Relaxed structures from a DFT study of an O vacancy near the interface of amorphous Al2O3 on amorphous In3GaZn2O8

They can include metastable forms and reference structures, such as a clean host or a free molecule. Learned potentials proposed many of the starting structures, and made any amorphous part.

A reaction's end (Al52Ga10HIn30O157Zn20, charge +1), relaxed in HSE06:
270
Lattice="11 0 0 0 11 0 0 0 26.1985" pbc="T T T"
O 0.774 10.191 0.037
In 8.354 3.656 0.377
O 7.592 9.305 0.4
In 2.64 3.576 0.451
O 5.553 7.108 0.617
Zn 3.571 0.317 0.673
Ga 5.732 5.22 1.044
Zn 7.34 0.129 1.061
O 6.004 3.154 1.091
In 3.514 7.462 1.087
O 1.381 7.697 1.15
O 3.83 5.151 1.367
O 9.269 5.367 1.384
In 0.278 5.923 1.355
Zn 0.083 2.476 1.546
In 9.191 8.562 1.5
O 3.298 9.692 1.705
O 9.205 2.457 1.799
O 3.3 1.999 1.863
Zn 1.341 9.798 1.877
O 1.132 4.013 2.245
O 0.838 0.9 2.539
O 5.889 10.985 2.482
In 5.427 1.985 2.643
O 8.748 10.62 2.577
O 6.505 5.531 2.738
Zn 8.398 5.537 3.143
Zn 3.787 4.662 3.219
O 4 7.324 3.167
Ga 10.309 0.167 3.384
Ga 2.383 1.594 3.464
O 0.544 6.53 3.539
In 4.311 9.511 3.535
O 0.286 9.556 3.605
Zn 8.86 2.661 3.654
Ga 10.287 7.871 3.92
O 7.136 1.931 3.982
O 4.575 3.173 4.034
H 7.875 7.938 4.162
O 6.164 8.785 4.208
O 3.411 0.301 4.307
In 0.69 4.468 4.251
Zn 2.385 7.086 4.269
In 7.195 10.674 4.252
O 9.523 4.379 4.371
In 5.77 6.675 4.415
O 8.474 7.24 4.492
O 10.005 1.38 4.699
O 2.734 5.229 4.728
O 1.689 2.609 4.858
O 2.842 8.722 5.209
Zn 1.127 9.553 5.407
In 6.12 2.935 5.534
O 6.566 4.991 5.553
O 8.669 10.096 5.7
O 10.718 8.077 5.779
O 6.188 0.464 5.994
Zn 4.196 0.604 6.054
O 4.895 6.897 6.3
Zn 0.982 1.649 6.43
In 2.774 4.04 6.441
O 0.619 4.88 6.38
In 9.416 4.322 6.473
In 9.111 0.961 6.553
O 4.323 2.506 6.592
O 7.885 2.842 6.766
In 8.851 8.319 6.856
O 0.75 10.743 6.87
Zn 0.388 6.666 6.987
In 3.77 8.328 7.124
O 10.384 2.518 7.246
Zn 5.735 5.433 7.248
O 9.347 6.198 7.473
O 4.192 10.343 7.619
O 1.972 2.629 7.837
O 1.702 7.874 7.836
O 7.098 8.651 7.899
In 6.38 10.711 7.962
O 3.986 4.713 8.122
Ga 0.802 9.537 8.248
O 8.319 0.535 8.436
In 3.923 2.493 8.686
O 10.086 8.978 8.699
O 5.859 1.655 8.932
In 7.614 2.766 8.879
O 6.692 4.821 8.875
In 0.274 2.981 9.142
Zn 8.513 5.583 9.183
O 4.281 8.052 9.219
O 9.318 3.818 9.649
Zn 2.18 7.555 9.809
In 6.461 8.101 9.801
O 1.752 9.659 9.823
In 3.926 10.096 9.871
O 10.845 1.135 10.028
In 4.688 5.222 10.04
O 3.283 1.052 10.053
O 6.071 10.133 10.112
In 9.109 0.115 10.304
O 8.414 7.162 10.34
Ga 10.056 8.028 10.322
O 1.719 3.768 10.39
O 0.444 6.911 10.61
Zn 1.491 0.438 10.654
O 4.531 3.27 10.694
Zn 5.805 1.641 10.935
O 7.861 1.714 10.925
O 3.11 6.348 11.041
O 5.907 6.52 11.101
O 9.756 9.504 11.489
Ga 2.902 2.82 11.563
In 1.337 5.341 11.829
In 9.043 3.014 11.985
O 3.68 9.545 12.013
Zn 7.753 6.471 12.134
O 1.982 1.37 12.273
In 4.409 7.487 12.286
O 10.753 3.977 12.397
O 7.819 4.607 12.599
O 5.283 1.209 12.716
O 6.159 8.528 12.746
O 2.847 4.148 12.833
Zn 5.467 10.322 12.856
O 9.966 1.384 13.261
Ga 9.877 8.982 13.297
O 8.643 7.613 13.473
Ga 0.779 1.454 13.611
O 0.584 8.404 13.71
In 2.421 9.461 13.663
O 0.817 5.695 13.948
O 3.356 7.534 14.008
Al 10.905 4.236 14.12
Ga 5.876 2.05 14.212
O 5.638 3.887 14.276
Al 7.464 4.257 14.294
O 7.697 2.44 14.381
Zn 3.805 4.477 14.377
In 7.089 8.504 14.609
O 1.325 10.983 14.57
O 0.886 2.908 14.726
O 6.358 10.472 14.69
O 9.418 9.959 14.818
O 9.381 4.53 14.949
Al 0.718 7.099 14.917
In 9.109 1.101 15.208
O 7.243 5.729 15.365
O 3.033 9.392 15.715
O 10.174 7.268 15.827
O 5.254 1.588 15.94
O 4.032 5.781 15.913
Al 8.952 5.967 15.929
Al 3.608 7.641 15.856
O 5.599 7.696 15.963
O 1.886 6.87 16.185
Al 6.148 0.079 16.309
O 2.997 3.535 16.271
Al 9.757 8.977 16.293
Al 1.805 10.543 16.276
Al 5.745 5.875 16.42
Al 1.198 2.657 16.49
O 8.065 8.504 16.611
O 10.355 2.094 16.671
Al 2.361 5.202 16.697
O 7.826 0.438 16.795
O 2.027 1.163 16.889
O 0.273 9.732 16.945
Al 4.536 2.889 16.962
O 0.635 4.318 17.059
O 5.733 4.202 17.243
O 5.495 9.866 17.403
Al 9.776 3.583 17.461
O 8.889 5.158 17.497
Al 6.535 8.298 17.495
O 3.833 7.781 17.847
O 8.04 2.901 17.872
O 6.63 6.432 17.973
Al 7.275 4.482 18.12
O 2.588 10.282 18.214
Al 7.931 1.24 18.366
O 2.543 5.329 18.44
Al 4.084 9.428 18.351
O 4.205 2.044 18.456
Al 2.539 1.149 18.723
Al 0.832 9.641 18.684
O 1.426 2.591 18.826
Al 2.708 6.986 18.94
Al 1.119 4.392 19.095
O 1.324 8.013 19.145
O 6.484 0.62 19.182
O 10.194 3.512 19.247
O 6.844 8.581 19.241
O 10.17 9.121 19.314
O 9.347 0.91 19.387
O 0.043 5.758 19.497
O 0.802 0.226 19.587
Al 10.907 1.872 19.581
Al 7.239 6.857 19.685
O 7.52 4.78 19.877
Al 10.684 7.461 19.927
Al 5.083 1.563 19.963
Al 9.443 5.072 20.038
O 8.941 6.843 20.049
O 4.549 9.399 20.135
Al 6.403 10.023 20.299
Al 9.52 10.391 20.301
O 3.379 0.894 20.411
O 3.467 6.822 20.515
O 5.954 2.865 20.945
O 1.899 4.338 20.864
O 5.968 6.444 20.866
O 7.999 10.243 21.089
O 0.486 1.93 21.3
Al 6.159 4.692 21.296
Al 4.848 7.804 21.271
O 5.597 0.397 21.411
Al 0.997 0.214 21.505
Al 3.815 10.492 21.503
Al 2.991 5.528 21.601
O 0.199 7.447 21.624
O 2.108 9.835 21.555
O 9.773 4.717 21.75
O 10.448 10.447 21.78
O 6.184 8.822 21.941
Al 1.457 3.128 22.057
O 4.432 4.628 22.149
Al 6.518 1.722 22.252
Al 1.739 8.167 22.394
Al 0.173 5.808 22.574
O 3.672 8.287 22.58
Al 7.59 9.525 22.644
O 8.201 2.177 22.758
O 7.181 4.806 22.832
O 1.966 6.324 22.778
O 2.891 2.502 22.929
Al 8.747 3.928 22.953
O 0.693 4.06 23.278
O 4.012 10.922 23.326
O 1.143 0.482 23.441
Al 10.468 9.946 23.449
Al 4.273 3.465 23.471
O 9.006 8.87 23.452
O 5.67 2.371 23.674
O 7.085 10.98 23.65
O 0.774 8.796 23.848
Al 2.76 1.002 23.855
O 10.184 6.062 23.989
O 5.07 6.41 24.084
Al 4.165 7.855 24.203
Al 8.401 1.18 24.273
Al 6.624 5.752 24.252
Al 5.431 10.741 24.385
O 9.885 0.277 24.537
Al 9.339 7.448 24.513
O 9.289 3.67 24.633
O 7.623 7.106 24.848
O 5.412 9.042 24.82
Al 0.036 3.982 24.873
O 4.171 3.462 25.236
Al 0.605 0.713 25.267
O 2.847 8.026 25.337
O 2.43 1.146 25.537
Al 5.756 2.479 25.589
O 6.712 4.674 25.647
Al 1.055 8.489 25.632
O 7.558 1.734 25.725
O 5.198 0.732 25.817
O 0.262 2.397 25.789
Al 6.551 8.147 25.839
O 1.12 4.886 25.931
O 10.261 7.966 25.912
